Relaxed structures from a DFT study of these cases:
- rutile TiO2 with 4 Ga for Ti and 2 O vacancies in 8 formula units; lowest arrangement found, stress-free
- anatase TiO2 with 4 Ga for Ti and 2 O vacancies in 8 formula units; lowest arrangement found, stress-free
- α-PbO2-type TiO2 with 4 Ga for Ti and 2 O vacancies in 8 formula units; lowest arrangement found, stress-free
- brookite TiO2 with 4 Ga for Ti and 2 O vacancies in 8 formula units; lowest arrangement found, stress-free

They can include metastable forms, forms that only their symmetry keeps from distorting, and reference structures, such as a clean host or a free molecule. Many lattices were held, and may come from another functional. Learned potentials proposed many of the starting structures, and made any amorphous part.

A crystal, started in the rutile structure (4 Ga, 14 O and 4 Ti atoms), loosely relaxed in PBEsol with the lattice free:
22
Lattice="4.5446 4.5786 -0.0335 4.581 -4.615 -0.0547 -4.5058 0.0045 -5.9648" pbc="T T T"
O 1.404 -3.32 -5.939
O -1.317 3.112 -5.934
Ti 0.115 4.444 -5.74
Ga 2.307 2.146 -4.763
O 1.012 -0.97 -4.624
O 3.726 0.821 -4.565
Ti 2.481 -2.43 -4.454
O -0.813 0.802 -4.377
O 0.975 3.657 -4.415
Ga 0.554 0.194 -3.248
O 1.694 1.628 -3.051
O 1.385 -3.209 -3.003
O 3.137 -1.424 -2.992
Ti 4.567 0.027 -2.928
Ga 1.905 -2.028 -1.57
O 0.514 -0.672 -1.638
O 5.487 -0.954 -1.549
O 3.68 0.854 -1.548
Ga 2.207 2.163 -1.318
O 5.835 1.375 -0.185
O 3.1 -1.41 -0.133
Ti 4.591 -0.164 -0.082

A crystal, started in the rutile structure (4 Ga, 14 O and 4 Ti atoms), loosely relaxed in PBEsol with the lattice free:
22
Lattice="4.5313 4.5995 0.0062 4.5177 -4.5861 -0.0476 -4.4977 -0.0414 -6.0268" pbc="T T T"
Ti -0.019 -0.111 -6.013
O -1.306 3.048 -5.975
Ti 0.067 4.351 -5.765
Ga 2.282 2.119 -4.796
O 0.979 -0.996 -4.657
O 3.697 0.811 -4.604
Ga 2.381 -2.376 -4.402
O -0.822 0.768 -4.441
O 0.983 3.63 -4.434
Ga 0.523 0.177 -3.272
O 1.694 1.608 -3.055
O 1.35 -3.229 -3.004
O 3.132 -1.374 -2.935
Ti 4.552 -0.008 -2.909
O 0.456 -0.696 -1.663
Ga 1.897 -2.033 -1.595
O 5.474 -0.933 -1.52
O 3.65 0.886 -1.521
Ti 2.182 2.17 -1.257
O 5.813 1.402 -0.168
O 3.072 -1.38 -0.129
O 1.301 1.269 -0.048

A crystal, started in the rutile structure (4 Ga, 14 O and 4 Ti atoms), loosely relaxed in PBEsol with the lattice free:
22
Lattice="4.5804 4.4751 -0.0306 4.6743 -4.5692 0.0617 -4.6475 0.107 -6.0263" pbc="T T T"
Ti 0.091 4.507 -5.799
O -0.88 0.861 -4.665
O 0.909 -0.935 -4.571
Ga 2.441 -2.313 -4.505
O 0.93 3.627 -4.532
O 3.787 0.915 -4.418
Ga 2.418 2.329 -4.327
Ti 0.144 0.001 -3.295
O 3.327 -1.368 -3.048
O 1.379 1.416 -3.011
O 1.515 -3.149 -2.888
Ti 4.599 0.122 -2.853
O 3.201 3.287 -2.899
Ga 2.123 -1.829 -1.727
O 0.717 -0.643 -1.522
O 3.659 0.843 -1.463
O 5.511 -0.896 -1.38
Ti 2.245 2.398 -1.433
O 3.01 -1.86 -0.092
O 7.893 -1.351 0.003
Ga 4.273 -0.406 -0.046
O 1.392 1.364 -0.036

A crystal, started in the rutile structure (4 Ga, 14 O and 4 Ti atoms), loosely relaxed in PBEsol with the lattice free:
22
Lattice="4.5484 4.5929 -0.0103 4.5469 -4.5914 -0.0542 -4.5062 -0.0291 -6.0078" pbc="T T T"
O 2.926 -1.637 -6.004
Ga 4.113 -0.222 -5.791
Ti 2.208 2.307 -4.705
O -0.917 0.91 -4.586
O 0.925 3.734 -4.621
O 0.883 -0.848 -4.494
O 3.623 0.96 -4.462
Ga 2.31 -2.151 -4.28
Ti -0.017 0.168 -3.275
O 1.397 1.482 -3.058
Ga 4.614 0.066 -3.039
O 3.246 3.27 -3.032
O 1.478 -3.189 -2.928
O 3.285 -1.388 -2.898
Ti 2.396 2.417 -1.744
Ga 2.68 -2.594 -1.534
O 5.482 -0.916 -1.5
O 3.596 0.952 -1.457
O 4.085 -3.948 -1.418
Ti 4.527 -0.038 -0.177
O 3.207 -1.408 -0.065
O 5.984 1.391 -0.099

A crystal, started in the rutile structure (4 Ga, 14 O and 4 Ti atoms), loosely relaxed in PBEsol with the lattice free:
22
Lattice="4.598 4.5482 -0.0509 4.5921 -4.5423 0.0254 -4.5787 0.0462 -6.028" pbc="T T T"
O -1.354 -1.226 -5.994
O 1.503 -3.074 -5.94
Ti 0.137 -4.362 -5.824
Ga 2.11 -1.714 -4.814
O 0.686 -0.554 -4.592
O 3.701 0.897 -4.519
Ga 2.303 2.307 -4.508
O 0.911 3.672 -4.547
O 2.955 -1.768 -3.174
Ga 4.32 -0.378 -3.08
O 3.263 3.278 -3.057
O 1.406 1.391 -3.029
Ti 0.176 -0.011 -2.784
O 5.504 -0.975 -1.681
O 3.713 0.844 -1.685
Ti 2.467 2.34 -1.658
O 1.004 -0.9 -1.498
O 3.799 -3.601 -1.44
Ti 2.479 -2.214 -1.255
Ga 4.737 0.006 -0.293
O 3.266 3.246 -0.176
O 6.021 1.427 -0.122

A crystal, started in the rutile structure (4 Ga, 14 O and 4 Ti atoms), relaxed in PBEsol with the lattice free:
22
Lattice="4.5562 4.6279 -0.0183 4.5093 -4.5811 -0.0336 -4.4992 -0.0333 -5.9833" pbc="T T T"
O -3.162 1.277 -5.972
O -1.324 3.086 -5.919
Ga 0.082 4.436 -5.827
Ga 2.259 2.187 -4.736
O 0.954 -0.979 -4.61
O 3.687 0.901 -4.522
O -0.846 0.807 -4.395
O 1.026 3.673 -4.374
Ti 2.442 -2.336 -4.343
Ga 0.491 0.191 -3.25
Ti 4.606 0.071 -3.053
O 1.361 -3.182 -2.954
O 1.646 1.601 -3.003
O 3.112 -1.374 -2.947
O 0.424 -0.704 -1.634
Ga 1.853 -2.015 -1.508
O 5.486 -0.904 -1.536
O 3.665 0.899 -1.536
Ti 2.216 2.15 -1.247
O 3.066 -1.386 -0.139
Ti 4.538 -0.118 -0.117
O 5.804 1.417 -0.145

A crystal, started in the rutile structure (4 Ga, 14 O and 4 Ti atoms), relaxed in r2SCAN+rVV10 with the lattice free:
22
Lattice="4.5309 4.6103 -0.0197 4.4888 -4.5682 -0.0364 -4.4737 -0.0318 -5.9877" pbc="T T T"
O -3.149 1.277 -5.988
O -1.311 3.082 -5.913
Ga 0.079 4.43 -5.839
Ga 2.255 2.187 -4.734
O 0.94 -0.987 -4.6
O 3.673 0.905 -4.528
Ti 2.42 -2.329 -4.355
O -0.851 0.79 -4.405
O 1.032 3.668 -4.392
Ga 0.471 0.184 -3.248
Ti 4.586 0.058 -3.064
O 3.106 -1.376 -2.951
O 1.624 1.59 -3.012
O 1.368 -3.178 -2.943
O 0.424 -0.705 -1.636
Ga 1.851 -2.017 -1.507
O 5.471 -0.898 -1.54
O 3.647 0.899 -1.541
Ti 2.207 2.148 -1.261
O 3.056 -1.389 -0.148
Ti 4.515 -0.112 -0.113
O 5.78 1.409 -0.136

A crystal, started in the rutile structure (4 Ga, 14 O and 4 Ti atoms), relaxed in LDA with the lattice free:
22
Lattice="4.507 4.5812 -0.0197 4.4637 -4.5379 -0.0322 -4.4519 -0.0297 -5.9358" pbc="T T T"
O -3.126 1.27 -5.914
O -1.304 3.061 -5.871
Ga 0.082 4.4 -5.782
Ga 2.239 2.168 -4.697
O 0.948 -0.974 -4.57
O 3.646 0.896 -4.488
O -0.836 0.791 -4.368
Ti 2.402 -2.318 -4.314
O 1.022 3.636 -4.346
Ga 0.482 0.185 -3.221
Ti 4.552 0.053 -3.026
O 1.624 1.585 -2.982
O 1.35 -3.154 -2.926
O 3.084 -1.358 -2.922
O 0.425 -0.695 -1.618
Ga 1.837 -1.998 -1.499
O 5.433 -0.896 -1.526
O 3.625 0.893 -1.527
Ti 2.192 2.137 -1.242
O 3.035 -1.373 -0.143
Ti 4.482 -0.106 -0.109
O 5.74 1.403 -0.144

A crystal, started in the columbite structure (Ga2Ti2O7), relaxed in PBEsol with the lattice free:
{"group": "P-1", "cell": {"a": 5.009, "b": 6.68, "c": 7.177, "alpha": 84.55, "beta": 89.16, "gamma": 77.06}, "sites": [["Ga", "2i", 0.1516, 0.2958, 0.8941], ["Ga", "2i", 0.2977, 0.8414, 0.3132], ["O", "2i", 0.0321, 0.089, 0.3272], ["O", "2i", 0.0837, 0.6413, 0.3942], ["O", "2i", 0.1744, 0.7923, 0.0578], ["O", "2i", 0.2094, 0.5449, 0.7787], ["O", "2i", 0.3108, 0.3302, 0.1246], ["O", "2i", 0.3944, 0.0751, 0.8035], ["O", "2i", 0.495, 0.2297, 0.4518], ["Ti", "2i", 0.1358, 0.3341, 0.378], ["Ti", "2i", 0.3224, 0.7942, 0.8114]]}

A crystal, started in the columbite structure (Ga2Ti2O7), loosely relaxed in r2SCAN+rVV10 with the lattice free:
{"group": "P-1", "cell": {"a": 4.999, "b": 6.662, "c": 7.166, "alpha": 84.56, "beta": 89.53, "gamma": 76.41}, "sites": [["Ga", "2i", 0.1477, 0.2972, 0.8912], ["Ga", "2i", 0.3016, 0.8384, 0.3118], ["O", "2i", 0.0322, 0.0871, 0.3259], ["O", "2i", 0.0827, 0.6421, 0.3916], ["O", "2i", 0.1771, 0.7899, 0.0574], ["O", "2i", 0.2199, 0.5417, 0.7747], ["O", "2i", 0.3024, 0.3327, 0.1236], ["O", "2i", 0.3948, 0.0745, 0.8047], ["O", "2i", 0.4937, 0.2288, 0.4528], ["Ti", "2i", 0.1317, 0.3317, 0.379], ["Ti", "2i", 0.3267, 0.7929, 0.8128]]}

A crystal, started in the columbite structure (Ga2Ti2O7), loosely relaxed in LDA with the lattice free:
{"group": "P-1", "cell": {"a": 4.969, "b": 6.621, "c": 7.096, "alpha": 84.6, "beta": 89.53, "gamma": 76.49}, "sites": [["Ga", "2i", 0.1476, 0.297, 0.8909], ["Ga", "2i", 0.2999, 0.8396, 0.3113], ["O", "2i", 0.0313, 0.0877, 0.327], ["O", "2i", 0.0821, 0.6419, 0.3915], ["O", "2i", 0.177, 0.7907, 0.0573], ["O", "2i", 0.2178, 0.5429, 0.7756], ["O", "2i", 0.3028, 0.332, 0.1241], ["O", "2i", 0.3949, 0.074, 0.8043], ["O", "2i", 0.4951, 0.2292, 0.4529], ["Ti", "2i", 0.1326, 0.3331, 0.3781], ["Ti", "2i", 0.326, 0.7936, 0.8106]]}

A crystal, started in the brookite structure (4 Ga, 14 O and 4 Ti atoms), loosely relaxed in PBEsol with the lattice free:
22
Lattice="0.2892 0.0002 5.1348 0.0012 5.4946 0.0003 -9.652 -0.0019 -0.5198" pbc="T T T"
O -9.581 0.02 -0.128
O -7.395 2.128 -0.021
O -6.856 4.823 0.09
Ti -3.59 2.228 0.418
Ga -1.62 5.041 0.369
O -4.855 3.544 0.752
O -4.617 0.798 1.392
Ti -5.886 4.958 1.703
Ga -7.882 2.26 1.772
O -2.57 2.03 2.012
O -2.124 4.821 2.17
O -7.241 0.638 2.547
O -9.451 2.672 2.452
O -6.722 3.441 2.661
Ga -1.473 3.214 2.938
Ti -3.447 0.532 2.984
O -4.704 4.703 3.318
O -4.478 1.956 3.96
Ga -7.739 0.504 4.337
Ti -5.741 3.297 4.27
O -2.422 0.734 4.579
O -1.989 3.437 4.735

A crystal, started in the brookite structure (Ga2Ti2O7), relaxed in PBEsol with the lattice free:
{"group": "P2_1", "cell": {"a": 5.141, "b": 5.498, "c": 9.662, "beta": 96.52}, "sites": [["Ga", "2a", 0.1736, 0.4075, 0.8285], ["Ga", "2a", 0.3299, 0.5811, 0.1693], ["O", "2a", 0.0596, 0.1308, 0.486], ["O", "2a", 0.1655, 0.3704, 0.2855], ["O", "2a", 0.1854, 0.8771, 0.2272], ["O", "2a", 0.2774, 0.4307, 0.0077], ["O", "2a", 0.316, 0.116, 0.7613], ["O", "2a", 0.3382, 0.6268, 0.7207], ["O", "2a", 0.4379, 0.843, 0.5072], ["Ti", "2a", 0.1382, 0.8958, 0.6233], ["Ti", "2a", 0.3616, 0.0902, 0.3772]]}

A crystal, started in the brookite structure (Ga2Ti2O7), loosely relaxed in r2SCAN+rVV10 with the lattice free:
{"group": "P2_1", "cell": {"a": 5.131, "b": 5.49, "c": 9.645, "beta": 96.18}, "sites": [["Ga", "2a", 0.1702, 0.407, 0.8287], ["Ga", "2a", 0.3335, 0.5808, 0.1691], ["O", "2a", 0.0602, 0.1317, 0.4865], ["O", "2a", 0.1686, 0.3702, 0.2851], ["O", "2a", 0.1876, 0.8762, 0.2266], ["O", "2a", 0.2767, 0.4343, 0.0069], ["O", "2a", 0.3138, 0.1162, 0.7619], ["O", "2a", 0.3353, 0.6268, 0.7214], ["O", "2a", 0.4371, 0.8411, 0.5064], ["Ti", "2a", 0.1361, 0.8963, 0.6236], ["Ti", "2a", 0.3636, 0.0889, 0.3766]]}

A crystal, started in the brookite structure (Ga2Ti2O7), loosely relaxed in LDA with the lattice free:
{"group": "P2_1", "cell": {"a": 5.095, "b": 5.445, "c": 9.582, "beta": 96.41}, "sites": [["Ga", "2a", 0.1719, 0.4068, 0.8288], ["Ga", "2a", 0.3321, 0.5816, 0.1692], ["O", "2a", 0.0588, 0.1309, 0.4855], ["O", "2a", 0.1675, 0.3713, 0.2854], ["O", "2a", 0.1867, 0.8772, 0.2268], ["O", "2a", 0.2789, 0.4309, 0.0075], ["O", "2a", 0.3146, 0.1162, 0.7611], ["O", "2a", 0.3368, 0.6264, 0.7214], ["O", "2a", 0.438, 0.842, 0.5072], ["Ti", "2a", 0.1376, 0.8952, 0.6232], ["Ti", "2a", 0.3624, 0.0908, 0.3767]]}
